Relaxed surfaces of SrYO (C2/m)

Miller indices refer to the conventional cell with roughly a = 25.1 Å, b = 4.0 Å, c = 7.9 Å, beta = 91.9°. A slab's termination, or an adsorbate's site, needn't be the most stable one. Unless it was free, the lattice is the bulk crystal's, which may come from another functional.

A (100) slab (4 O, 4 Sr and 4 Y atoms), relaxed in RPBE with the first 2 atoms held:
12
Lattice="4.0581 0 0 0 7.961 0 0 0 24.7305" pbc="T T F"
Sr 0 0.804 13.161
Sr 2.029 4.801 13.362
Y 0 0.834 7.76
Y 0 4.81 7.807
O 2.029 0.832 8.678
O 2.029 4.81 8.713
O 0 6.817 8.744
O 0 2.808 8.752
Y 2.029 2.807 9.829
Y 2.029 6.816 9.825
Sr 2.029 2.351 16.829
Sr 0 6.359 16.872

A (100) slab with H added as an adsorbate (1 H, 8 O, 8 Sr and 8 Y atoms), relaxed in RPBE with the first 8 atoms held:
25
Lattice="-8.1162 0 0 -4.0581 -7.961 0 0 0 24.7305" pbc="T T F"
Sr -8.116 -1.602 6.609
Sr -4.058 -1.602 6.609
Sr -10.145 -5.61 6.651
Sr -6.087 -5.61 6.651
Sr -6.087 -3.16 10.119
Sr -2.029 -3.16 10.119
Sr -8.116 -7.157 10.319
Sr -4.058 -7.157 10.319
Y -10.091 -5.2 13.617
Y -6.142 -5.2 13.617
Y -6.08 -1.191 13.737
Y -2.036 -1.191 13.737
O -4.058 -5.205 14.485
O -8.116 -5.194 14.789
O -6.076 -3.226 14.817
O -2.04 -3.226 14.817
O -8.116 -1.158 14.778
O -4.058 -1.229 14.803
O -10.152 -7.145 14.852
O -6.081 -7.145 14.852
Y -8.116 -7.203 15.726
Y -4.058 -3.354 15.745
Y -8.116 -3.161 15.676
Y -4.058 -7.024 15.777
H -4.058 -5.171 17.086

A (100) slab with H added as an adsorbate (1 H, 8 O, 8 Sr and 8 Y atoms), relaxed in RPBE with the first 20 atoms held:
25
Lattice="-8.1162 0 0 -4.0581 -7.961 0 0 0 24.7305" pbc="T T F"
Y -8.116 -7.127 6.51
Y -4.058 -7.127 6.51
Y -8.116 -3.152 6.557
Y -4.058 -3.152 6.557
O -10.145 -7.129 7.428
O -6.087 -7.129 7.428
O -8.116 -5.153 7.502
O -4.058 -5.153 7.502
O -6.087 -3.151 7.463
O -2.029 -3.151 7.463
O -8.116 -1.144 7.494
O -4.058 -1.144 7.494
Y -10.145 -5.154 8.579
Y -6.087 -5.154 8.579
Y -6.087 -1.146 8.575
Y -2.029 -1.146 8.575
Sr -8.116 -7.157 11.911
Sr -4.058 -7.157 11.911
Sr -6.087 -3.16 12.112
Sr -2.029 -3.16 12.112
Sr -10.204 -5.642 15.609
Sr -6.028 -5.642 15.609
Sr -4.058 -1.617 15.575
Sr -8.116 -1.396 15.658
H -4.058 -6.934 16.325

A (100) slab with H added as an adsorbate (1 H, 8 O, 8 Sr and 8 Y atoms), relaxed in RPBE with the first 8 atoms held:
25
Lattice="-8.1162 0 0 -4.0581 -7.961 0 0 0 24.7305" pbc="T T F"
Sr -8.116 -1.602 6.609
Sr -4.058 -1.602 6.609
Sr -10.145 -5.61 6.651
Sr -6.087 -5.61 6.651
Sr -6.087 -3.16 10.119
Sr -2.029 -3.16 10.119
Sr -8.116 -7.157 10.319
Sr -4.058 -7.157 10.319
Y -6.104 -5.144 13.593
Y -2.046 -1.223 13.594
Y -10.162 -5.26 13.758
Y -6.105 -1.105 13.758
O -6.104 -7.163 14.525
O -8.09 -5.203 14.789
O -4.118 -5.203 14.788
O -6.104 -3.156 14.766
O -2.046 -3.212 14.768
O -8.176 -1.162 14.789
O -4.033 -1.162 14.788
O -10.163 -7.162 14.96
Y -8.133 -3.182 15.66
Y -4.076 -3.182 15.66
Y -7.964 -7.165 15.797
Y -4.244 -7.164 15.797
H -6.104 -7.16 17.107

A (100) slab with OH added as an adsorbate (1 H, 9 O, 8 Sr and 8 Y atoms), relaxed in RPBE with the first 8 atoms held:
26
Lattice="-8.1162 0 0 -4.0581 -7.961 0 0 0 24.7305" pbc="T T F"
Sr -8.116 -1.602 6.609
Sr -4.058 -1.602 6.609
Sr -10.145 -5.61 6.651
Sr -6.087 -5.61 6.651
Sr -6.087 -3.16 10.119
Sr -2.029 -3.16 10.119
Sr -8.116 -7.157 10.319
Sr -4.058 -7.157 10.319
Y -10.033 -5.185 13.635
Y -6.101 -5.185 13.637
Y -6.033 -1.175 13.735
Y -1.984 -1.173 13.735
O -4.01 -5.188 14.476
O -6.029 -3.204 14.823
O -1.987 -3.204 14.817
O -4.008 -1.22 14.789
O -8.066 -1.136 14.775
O -10.1 -7.136 14.857
O -6.033 -7.135 14.861
O -8.066 -5.177 14.851
Y -8.067 -7.21 15.732
Y -8.067 -3.126 15.687
Y -4.007 -7.007 15.795
Y -4.007 -3.334 15.759
O -3.993 -5.155 17.181
H -3.974 -5.143 18.149

A (100) slab with OH added as an adsorbate (1 H, 9 O, 8 Sr and 8 Y atoms), relaxed in RPBE with the first 20 atoms held:
26
Lattice="-8.1162 0 0 -4.0581 -7.961 0 0 0 24.7305" pbc="T T F"
Y -8.116 -7.127 6.51
Y -4.058 -7.127 6.51
Y -8.116 -3.152 6.557
Y -4.058 -3.152 6.557
O -10.145 -7.129 7.428
O -6.087 -7.129 7.428
O -8.116 -5.153 7.502
O -4.058 -5.153 7.502
O -6.087 -3.151 7.463
O -2.029 -3.151 7.463
O -8.116 -1.144 7.494
O -4.058 -1.144 7.494
Y -10.145 -5.154 8.579
Y -6.087 -5.154 8.579
Y -6.087 -1.146 8.575
Y -2.029 -1.146 8.575
Sr -8.116 -7.157 11.911
Sr -4.058 -7.157 11.911
Sr -6.087 -3.16 12.112
Sr -2.029 -3.16 12.112
Sr -10.084 -5.658 15.626
Sr -6.149 -5.658 15.626
Sr -8.116 -1.64 15.556
Sr -4.058 -1.379 15.68
O -8.116 -6.925 16.588
H -8.116 -6.938 17.563

A (100) slab with N added as an adsorbate (1 N, 8 O, 8 Sr and 8 Y atoms), relaxed in RPBE with the first 8 atoms held:
25
Lattice="-8.1162 0 0 -4.0581 -7.961 0 0 0 24.7305" pbc="T T F"
Sr -8.116 -1.602 6.609
Sr -4.058 -1.602 6.609
Sr -10.145 -5.61 6.651
Sr -6.087 -5.61 6.651
Sr -6.087 -3.16 10.119
Sr -2.029 -3.16 10.119
Sr -8.116 -7.157 10.319
Sr -4.058 -7.157 10.319
Y -6.087 -1.007 13.638
Y -2.029 -1.214 13.696
Y -6.087 -5.288 13.773
Y -10.145 -5.011 14.069
O -6.087 -3.178 14.186
O -8.113 -1.066 14.549
O -4.061 -1.066 14.549
O -6.087 -7.235 14.929
O -10.145 -7.046 14.971
O -8.029 -5.17 15.032
O -4.145 -5.17 15.032
O -2.029 -3.035 14.985
Y -8.116 -7.245 15.84
Y -4.059 -7.245 15.84
Y -7.753 -2.916 15.775
Y -4.421 -2.916 15.775
N -6.087 -1.897 16.67

A (100) slab with N added as an adsorbate (1 N, 8 O, 8 Sr and 8 Y atoms), relaxed in RPBE with the first 8 atoms held:
25
Lattice="-8.1162 0 0 -4.0581 -7.961 0 0 0 24.7305" pbc="T T F"
Sr -8.116 -1.602 6.609
Sr -4.058 -1.602 6.609
Sr -10.145 -5.61 6.651
Sr -6.087 -5.61 6.651
Sr -6.087 -3.16 10.119
Sr -2.029 -3.16 10.119
Sr -8.116 -7.157 10.319
Sr -4.058 -7.157 10.319
Y -10.145 -5.081 13.624
Y -6.087 -5.278 13.69
Y -6.087 -1.368 13.818
Y -2.029 -1.057 14.086
O -10.145 -7.233 14.252
O -8.116 -5.135 14.528
O -4.058 -5.135 14.528
O -6.087 -3.33 14.945
O -2.029 -3.132 14.885
O -6.087 -7.059 15.058
O -8.039 -1.241 15.076
O -4.135 -1.241 15.076
Y -8.477 -6.932 15.81
Y -3.697 -6.932 15.81
Y -8.144 -3.35 15.823
Y -4.031 -3.35 15.823
N -10.145 -5.81 16.645

A (100) slab with N added as an adsorbate (1 N, 8 O, 8 Sr and 8 Y atoms), relaxed in RPBE with the first 20 atoms held:
25
Lattice="-8.1162 0 0 -4.0581 -7.961 0 0 0 24.7305" pbc="T T F"
Y -8.116 -7.127 6.51
Y -4.058 -7.127 6.51
Y -8.116 -3.152 6.557
Y -4.058 -3.152 6.557
O -10.145 -7.129 7.428
O -6.087 -7.129 7.428
O -8.116 -5.153 7.502
O -4.058 -5.153 7.502
O -6.087 -3.151 7.463
O -2.029 -3.151 7.463
O -8.116 -1.144 7.494
O -4.058 -1.144 7.494
Y -10.145 -5.154 8.579
Y -6.087 -5.154 8.579
Y -6.087 -1.146 8.575
Y -2.029 -1.146 8.575
Sr -8.116 -7.157 11.911
Sr -4.058 -7.157 11.911
Sr -6.087 -3.16 12.112
Sr -2.029 -3.16 12.112
N -8.092 -7.149 15.626
Sr -9.868 -5.404 15.573
Sr -6.316 -5.408 15.571
Sr -5.808 -0.935 15.583
Sr -2.26 -0.936 15.587

A (100) slab with N added as an adsorbate (1 N, 8 O, 8 Sr and 8 Y atoms), relaxed in RPBE with the first 20 atoms held:
25
Lattice="-8.1162 0 0 -4.0581 -7.961 0 0 0 24.7305" pbc="T T F"
Y -8.116 -7.127 6.51
Y -4.058 -7.127 6.51
Y -8.116 -3.152 6.557
Y -4.058 -3.152 6.557
O -10.145 -7.129 7.428
O -6.087 -7.129 7.428
O -8.116 -5.153 7.502
O -4.058 -5.153 7.502
O -6.087 -3.151 7.463
O -2.029 -3.151 7.463
O -8.116 -1.144 7.494
O -4.058 -1.144 7.494
Y -10.145 -5.154 8.579
Y -6.087 -5.154 8.579
Y -6.087 -1.146 8.575
Y -2.029 -1.146 8.575
Sr -8.116 -7.157 11.911
Sr -4.058 -7.157 11.911
Sr -6.087 -3.16 12.112
Sr -2.029 -3.16 12.112
N -6.08 -2.934 14.582
Sr -6.082 -5.208 15.273
Sr -7.941 -1.722 15.413
Sr -4.222 -1.723 15.415
Sr -10.14 -5.636 15.7

A (100) slab (8 O, 8 Sr and 8 Y atoms), relaxed in RPBE with the first 8 atoms held:
24
Lattice="-8.1162 0 0 -4.0581 -7.961 0 0 0 24.7305" pbc="T T F"
Sr -8.116 -1.602 6.609
Sr -4.058 -1.602 6.609
Sr -10.145 -5.61 6.651
Sr -6.087 -5.61 6.651
Sr -6.087 -3.16 10.119
Sr -2.029 -3.16 10.119
Sr -8.116 -7.157 10.319
Sr -4.058 -7.157 10.319
Y -10.145 -5.166 13.664
Y -6.087 -5.165 13.666
Y -6.087 -1.154 13.665
Y -2.029 -1.151 13.665
O -8.116 -1.153 14.75
O -4.059 -1.153 14.75
O -10.145 -7.139 14.812
O -6.087 -7.138 14.812
O -8.116 -5.163 14.75
O -4.058 -5.163 14.75
O -6.087 -3.16 14.771
O -2.029 -3.159 14.766
Y -8.117 -7.14 15.737
Y -4.057 -7.14 15.737
Y -8.117 -3.158 15.686
Y -4.057 -3.158 15.686

A (100) slab (4 O, 4 Sr and 4 Y atoms, net moment 3.1 μB), relaxed in r2SCAN+rVV10 with the first 2 atoms held:
12
Lattice="3.9716 0 0 0 7.8409 0 0 0 24.5817" pbc="T T F"
Sr 0 0.717 13.113
Sr 1.986 4.663 13.322
Y 0 0.722 7.727
Y 0 4.641 7.763
O 1.986 0.721 8.717
O 0 2.671 8.778
O 1.986 4.64 8.754
O 0 6.612 8.778
Y 1.986 2.666 9.832
Y 1.986 6.614 9.83
Sr 1.986 2.352 16.683
Sr 0 6.312 16.727

A (20-1) slab (8 O, 8 Sr and 8 Y atoms, net moment 0.1 μB), relaxed in r2SCAN+rVV10:
24
Lattice="3.9716 0 0 1.9858 14.5196 0 0 0 27.1879" pbc="T T F"
O 3.972 10.737 7.72
Y 1.986 11.53 8.168
Sr 3.972 1.062 8.507
Y 3.972 8.846 8.872
Sr 1.986 5.005 9.061
O 1.986 9.702 9.356
O 3.972 8.83 11.077
Y 1.986 9.689 11.602
Sr 3.972 13.445 11.559
Sr 3.972 2.806 12.179
Y 3.972 6.898 12.212
O 1.986 7.783 12.749
O 3.972 6.736 14.439
Y 1.986 7.622 14.976
Sr 1.986 11.714 15.009
Sr 1.986 1.075 15.629
Y 3.972 4.831 15.586
O 1.986 5.689 16.111
O 3.972 4.817 17.832
Sr 3.972 9.514 18.127
Y 1.986 5.674 18.315
Sr 1.986 13.457 18.681
Y 3.972 2.99 19.02
O 1.986 3.782 19.468

A (11-2) slab (16 O, 16 Sr and 16 Y atoms, net moment 4.1 μB), relaxed in r2SCAN+rVV10:
48
Lattice="11.1612 0 0 -1.7156 12.5335 0 0 0 26.5285" pbc="T T F"
Sr 0.389 4.115 7.127
O 1.873 5.713 7.939
O 10.173 5.822 7.87
Sr 9.048 10.832 8.835
Y 0.449 7.091 8.868
Sr 6.539 2.041 9.411
Y 8.81 5.348 9.374
Y 5.983 7.982 9.382
Y 3.181 5.235 9.48
Sr 2.024 11.204 10.002
O 4.605 6.696 10.388
O 7.381 6.737 10.398
O 10.191 6.591 10.543
O 1.834 6.592 10.564
Sr 10.757 2.031 10.747
Sr 6.084 11.104 11.641
Y 3.207 7.818 11.819
Y 8.814 7.818 11.796
Y 6.014 5.699 11.888
Y 0.427 5.726 12.077
Sr 3.448 2.337 12.261
Sr -1.043 11.39 13.048
O 4.634 6.822 13.203
O 7.426 6.782 13.21
O 1.84 6.924 13.325
O -0.952 6.964 13.319
Sr 7.517 2.356 13.48
Sr 3.026 11.409 14.268
Y 6.048 8.019 14.452
Y 0.46 8.046 14.64
Y 3.267 5.927 14.709
Y 8.822 5.927 14.733
Sr 0.391 2.641 14.888
Sr 6.878 11.715 15.781
O 4.64 7.153 15.964
O 7.445 7.154 15.986
O -0.906 7.009 16.13
O 1.869 7.049 16.14
Sr 4.45 2.542 16.526
Y 3.293 8.51 17.048
Y 0.492 5.763 17.147
Sr -0.065 11.704 17.117
Y 8.826 8.397 17.155
Sr 8.588 2.913 17.693
Y 6.026 6.654 17.661
O 4.602 8.032 18.589
O 7.463 7.923 18.658
Sr 6.085 9.63 19.401

A (510) slab (16 O, 16 Sr and 16 Y atoms, net moment 1.7 μB), relaxed in r2SCAN+rVV10 with the first 22 atoms held:
48
Lattice="7.8409 0 0 -0.4305 15.9527 0 0 0 26.8107" pbc="T T F"
O 0.325 9.696 11.059
O 4.262 9.716 11.074
Sr 6.263 3.832 11.47
Y 2.286 10.52 11.713
Y 6.223 10.541 11.73
Y 0.326 7.654 11.972
Y 4.264 7.675 11.989
Sr 0.287 14.363 12.232
O 2.287 8.479 12.628
O 6.224 8.499 12.644
Sr 2.317 2.432 12.894
Sr 4.233 13.291 13.917
O 0.325 7.224 14.167
O 4.262 7.244 14.183
Sr 6.263 1.36 14.578
Y 2.286 8.048 14.822
Y 6.223 8.069 14.839
Y 0.326 5.183 15.081
Y 4.264 5.203 15.097
Sr 0.287 11.891 15.341
O 2.287 6.007 15.736
O 6.224 6.027 15.752
Sr 4.783 2.004 7.664
O 0.331 12.171 8.012
O 4.259 12.184 8.036
Sr 6.188 6.424 8.282
Y 2.287 12.909 8.6
Y 6.225 12.955 8.585
Y 0.301 10.133 8.885
Y 4.29 10.156 8.898
Sr 0.812 0.917 9.109
O 2.286 10.888 9.488
O 6.223 10.975 9.546
Sr 2.298 5.018 9.591
Sr 4.291 15.691 10.855
Sr 2.258 0.032 15.956
Sr 4.251 10.705 17.219
O 0.326 4.748 17.265
O 4.263 4.835 17.323
Sr 5.738 14.807 17.702
Y 2.26 5.567 17.913
Y 6.248 5.59 17.926
Y 0.325 2.768 18.226
Y 4.262 2.814 18.211
Sr 0.361 9.299 18.529
O 2.291 3.54 18.774
O 6.219 3.552 18.799
Sr 1.767 13.719 19.147

A (100) slab (4 O, 4 Sr and 4 Y atoms, net moment 3.1 μB), relaxed in r2SCAN+rVV10:
12
Lattice="3.9716 0 0 0 7.8409 0 0 0 24.5361" pbc="T T F"
Sr 0 2.774 7.677
Sr 1.986 6.681 7.974
Y 0 0.75 11.209
Y 0 4.703 11.244
O 1.986 0.758 12.226
O 0 2.718 12.266
O 1.986 4.693 12.27
O 0 6.652 12.31
Y 1.986 2.708 13.292
Y 1.986 6.661 13.327
Sr 0 0.729 16.562
Sr 1.986 4.636 16.859

A (311) slab (16 O, 16 Sr and 16 Y atoms, net moment 1 μB), relaxed in r2SCAN+rVV10 with the first 18 atoms held:
48
Lattice="8.7894 0 0 2.3079 13.6475 0 0 0 28.3364" pbc="T T F"
Sr 6.37 8.958 11.919
Sr 1.998 9.145 12.014
O 0.553 0.23 12.147
Y 4.931 1.151 12.544
Y 4.594 12.536 12.515
O 9.002 13.498 12.947
O 6.343 13.142 13.751
Y 8.444 0.457 14.183
Y 8.107 11.842 14.153
O 3.696 12.763 14.551
Sr 2.251 3.848 14.683
Sr 6.668 4.035 14.778
Sr 4.575 7.528 15.161
Sr 8.992 7.715 15.256
O 9.855 12.447 15.389
Y 2.799 11.106 15.756
Y 5.444 13.368 15.786
O 7.208 12.068 16.189
Y 3.481 3.286 7.936
O 5.119 2.014 8.117
Sr 6.126 6.645 8.207
Sr 1.781 6.824 8.264
Sr 8.298 10.327 8.634
Sr 4.018 10.534 8.768
O 2.492 1.731 8.869
Y 4.122 0.358 9.272
Y 6.734 2.567 9.431
O 8.389 1.311 9.772
O 5.823 0.885 10.54
Y 1.431 1.835 10.769
Y 9.929 13.274 10.921
O 3.19 0.509 11.285
Sr 4.139 5.248 11.413
Sr 8.59 5.479 11.575
O 4.56 11.736 17.013
Y 8.935 12.701 17.397
Y 6.369 10.465 17.565
O 1.938 11.41 17.773
Sr 9.058 2.393 18.003
Sr 4.659 2.565 18.125
Sr 2.569 6.134 18.433
Sr 6.916 6.31 18.56
O 8.169 11.052 18.587
Y 9.809 9.773 18.911
Y 3.644 11.968 19.001
O 5.278 10.608 19.457
O 2.659 10.341 20.215
Y 4.307 9.086 20.425

A (201) slab (8 O, 8 Sr and 8 Y atoms, net moment 0.2 μB), relaxed in r2SCAN+rVV10 with the first 12 atoms held:
24
Lattice="3.9716 0 0 1.9858 14.9773 0 0 0 26.8246" pbc="T T F"
O 1.986 13.427 10.996
Y 3.972 12.568 11.564
Sr 3.972 4.451 11.739
Sr 3.972 8.54 11.845
Y 3.972 0.422 12.02
O 3.972 14.541 12.588
O 3.972 0.627 14.237
Y 3.972 14.746 14.803
Sr 1.986 10.865 14.977
Sr 1.986 6.456 15.144
Y 3.972 2.575 15.318
O 1.986 1.716 15.884
O 1.986 11.283 7.731
Y 3.972 10.497 8.222
Sr 1.986 6.653 8.625
Sr 1.986 2.19 8.741
Y 1.986 13.223 8.79
O 3.972 12.391 9.332
O 3.972 2.708 17.548
Y 1.986 1.903 18.085
Sr 3.972 8.713 18.143
Sr 3.972 12.83 18.244
Y 3.972 4.65 18.556
O 1.986 3.888 19.058

A (110) slab (12 O, 12 Sr and 12 Y atoms, net moment 0.9 μB), relaxed in r2SCAN+rVV10 with the first 12 atoms held:
36
Lattice="7.8409 0 0 -0.4305 12.6431 0 0 0 26.4861" pbc="T T F"
Sr 0.717 9.846 11.622
Sr 6.693 0.925 12.214
O 0.756 5.205 12.895
O 4.693 5.231 12.899
Y 2.716 6.245 13.06
Y 6.654 6.271 13.064
Sr 4.663 9.741 13.616
Sr 2.747 0.407 14.142
Y 0.757 3.877 14.694
Y 4.694 3.903 14.699
O 2.718 4.917 14.86
O 6.655 4.942 14.864
Sr 0.723 10.407 7.736
Sr 6.693 1.509 8.372
O 0.762 5.874 9.027
O 4.685 5.998 9.044
Y 2.687 6.831 9.224
Y 6.682 6.843 9.205
Sr 4.707 10.344 9.621
Sr 2.727 0.988 10.102
Y 4.705 4.557 10.748
Y 0.746 4.495 10.759
O 2.716 5.51 10.951
O 6.655 5.561 10.962
Sr 0.768 9.29 15.707
Sr 6.634 0.39 16.29
O 0.765 4.73 16.793
O 4.683 4.688 16.785
Y 2.736 5.717 16.931
Y 6.631 5.698 16.949
Sr 4.733 9.227 17.635
Sr 2.219 12.624 18.164
Y 0.774 3.473 18.552
Y 4.664 3.46 18.567
O 6.641 4.327 18.719
O 2.724 4.387 18.716

A (511) slab (16 O, 16 Sr and 16 Y atoms, net moment 0.5 μB), relaxed in r2SCAN+rVV10 with the first 18 atoms held:
48
Lattice="8.7894 0 0 4.1025 15.4221 0 0 0 26.5798" pbc="T T F"
O 7.625 0.174 11.61
Y 4.701 14.241 11.731
Sr 9.959 9.811 11.809
Sr 5.587 9.974 11.941
Y 3.244 1.024 12.235
O 9.079 15.057 12.312
Y 8.183 13.184 13.143
O 6.45 14.573 13.065
Sr 5.84 4.234 13.437
Sr 1.468 4.397 13.569
Y 10.828 15.389 13.647
O 3.802 14.034 13.768
O 9.932 13.517 14.479
Y 11.696 12.161 14.599
Sr 8.164 7.731 14.677
Sr 3.792 7.894 14.809
Y 5.552 14.367 15.104
O 7.285 12.978 15.181
Sr 5.499 8.072 7.819
Sr 9.893 8.284 7.761
O 3.372 2.83 8.099
Y 1.74 4.142 8.211
O 0.764 2.406 8.778
Y 2.398 0.977 8.887
Sr 3.298 11.848 8.852
Sr 7.646 12.017 8.962
Y 5.057 3.079 9.424
O 6.676 1.73 9.508
O 4.117 1.22 10.211
Y 9.997 15.278 10.287
Y 8.475 2.054 10.642
Sr 7.818 6.273 10.659
O 1.485 0.685 10.874
Sr 3.43 6.476 10.861
O 4.664 12.522 15.973
Y 6.445 11.116 16.2
Sr 3.829 2.112 16.404
Y 9.016 13.349 16.484
O 10.819 12.035 16.629
Sr 8.213 2.105 16.727
O 8.253 11.504 17.322
Y 9.888 10.159 17.375
Sr 6.143 5.712 17.619
Sr 1.771 5.847 17.658
Y 3.739 12.274 17.944
O 5.356 10.853 18.075
Y 4.365 9.114 18.622
O 11.53 10.441 18.749

A (51-1) slab (16 O, 16 Sr and 16 Y atoms, net moment 2.3 μB), relaxed in r2SCAN+rVV10:
48
Lattice="8.7894 0 0 3.9188 15.1971 0 0 0 26.5934" pbc="T T F"
O 6.004 6.908 7.85
Y 4.392 5.582 8.028
O 3.38 7.304 8.567
Sr 10.631 13.066 8.625
Y 5.003 8.739 8.692
Sr 2.599 2.031 8.875
Sr 6.935 2.237 8.874
Sr 6.198 12.878 8.908
Y 7.613 6.587 9.248
O 9.281 7.874 9.385
O 6.708 8.445 10.022
Y 8.512 9.742 10.199
Y 2.331 7.568 10.46
O 4.093 8.963 10.684
O 10.276 9.429 11.472
Y 3.229 10.794 11.609
Sr 8.655 15.054 11.628
Sr 5.025 4.299 11.783
Sr 4.219 14.958 11.78
Sr 9.438 4.122 11.953
Y 5.809 8.525 12.048
O 7.606 9.847 12.234
O 4.968 10.369 12.929
Y 6.72 11.726 13.074
Y 9.394 9.53 13.519
O 11.145 10.887 13.665
O 8.507 11.409 14.359
Y 10.304 12.731 14.546
Sr 2.757 1.937 14.64
Sr 7.17 1.76 14.81
Sr 3.105 6.298 14.814
Sr 7.459 6.202 14.965
Y 4.096 10.462 14.985
O 5.838 11.827 15.122
O 3.231 12.293 15.909
Y 4.993 13.688 16.133
Y 7.602 11.514 16.394
O 9.406 12.811 16.571
O 6.833 13.382 17.208
Y 8.501 14.669 17.346
Sr 5.26 3.822 17.719
Sr 9.596 4.027 17.718
Sr 9.915 8.378 17.686
Y 11.111 12.517 17.902
Sr 5.482 8.19 17.969
O 3.945 13.952 18.026
Y 7.803 0.477 18.565
O 10.11 14.348 18.744

A (40-1) slab (12 O, 12 Sr and 12 Y atoms, net moment 1.3 μB), relaxed in r2SCAN+rVV10:
36
Lattice="3.9716 0 0 1.9858 19.7105 0 0 0 29.4124" pbc="T T F"
Sr 1.986 16.238 7.847
O 3.972 9.242 7.985
Y 3.972 7.083 8.313
Y 1.986 9.801 8.71
O 1.986 7.614 9.068
Sr 1.986 0.169 9.613
O 3.972 6.016 10.244
Sr 3.972 13.207 10.246
Y 3.972 3.814 10.776
Y 1.986 6.67 11.123
O 1.986 4.491 11.517
Sr 1.986 16.779 11.832
Sr 1.986 10.355 12.678
O 3.972 3.054 12.835
Y 3.972 0.86 13.281
Y 1.986 3.706 13.627
O 1.986 1.524 14.077
Sr 3.972 13.974 14.474
Sr 3.972 7.247 14.939
O 1.986 19.697 15.336
Y 1.986 17.514 15.786
Y 1.986 0.649 16.131
O 3.972 18.166 16.577
Sr 1.986 10.865 16.734
Sr 1.986 4.441 17.581
O 1.986 16.729 17.895
Y 1.986 14.551 18.289
Y 3.972 17.406 18.637
Sr 3.972 8.013 19.166
O 3.972 15.204 19.168
Sr 3.972 1.341 19.8
O 1.986 13.606 20.345
Y 1.986 11.419 20.703
Y 3.972 14.138 21.099
O 3.972 11.978 21.428
Sr 1.986 4.982 21.566

A (310) slab (12 O, 12 Sr and 12 Y atoms, net moment 2.7 μB), relaxed in r2SCAN+rVV10 with the first 12 atoms held:
36
Lattice="7.8409 0 0 -0.4305 13.8345 0 0 0 24.7109" pbc="T T F"
Sr 2.317 13.636 11.284
O 0.756 4.757 11.449
O 4.693 4.78 11.46
Sr 0.717 9.568 11.544
Y 2.716 5.707 11.902
Y 6.654 5.731 11.913
Y 0.757 2.973 12.798
Y 4.694 2.997 12.809
Sr 6.263 12.97 13.167
O 2.718 3.924 13.251
O 6.655 3.947 13.262
Sr 4.663 8.902 13.426
Sr 2.913 1.39 7.672
O 0.767 6.46 7.933
Sr 0.784 11.192 7.931
O 4.688 6.564 7.971
Y 2.695 7.343 8.374
Y 6.68 7.347 8.372
Y 0.77 4.663 9.218
Y 4.691 4.724 9.224
Sr 6.785 0.889 9.452
O 2.716 5.6 9.684
O 6.66 5.605 9.681
Sr 4.671 10.693 9.665
O 0.75 3.098 15.03
O 4.695 3.104 15.027
Sr 2.309 11.845 15.046
Sr 0.626 7.815 15.259
Y 2.72 3.98 15.487
Y 6.64 4.041 15.492
Y 0.73 1.357 16.339
Y 4.715 1.361 16.337
O 2.722 2.14 16.74
O 6.643 2.244 16.778
Sr 6.196 11.347 16.78
Sr 4.498 7.313 17.039
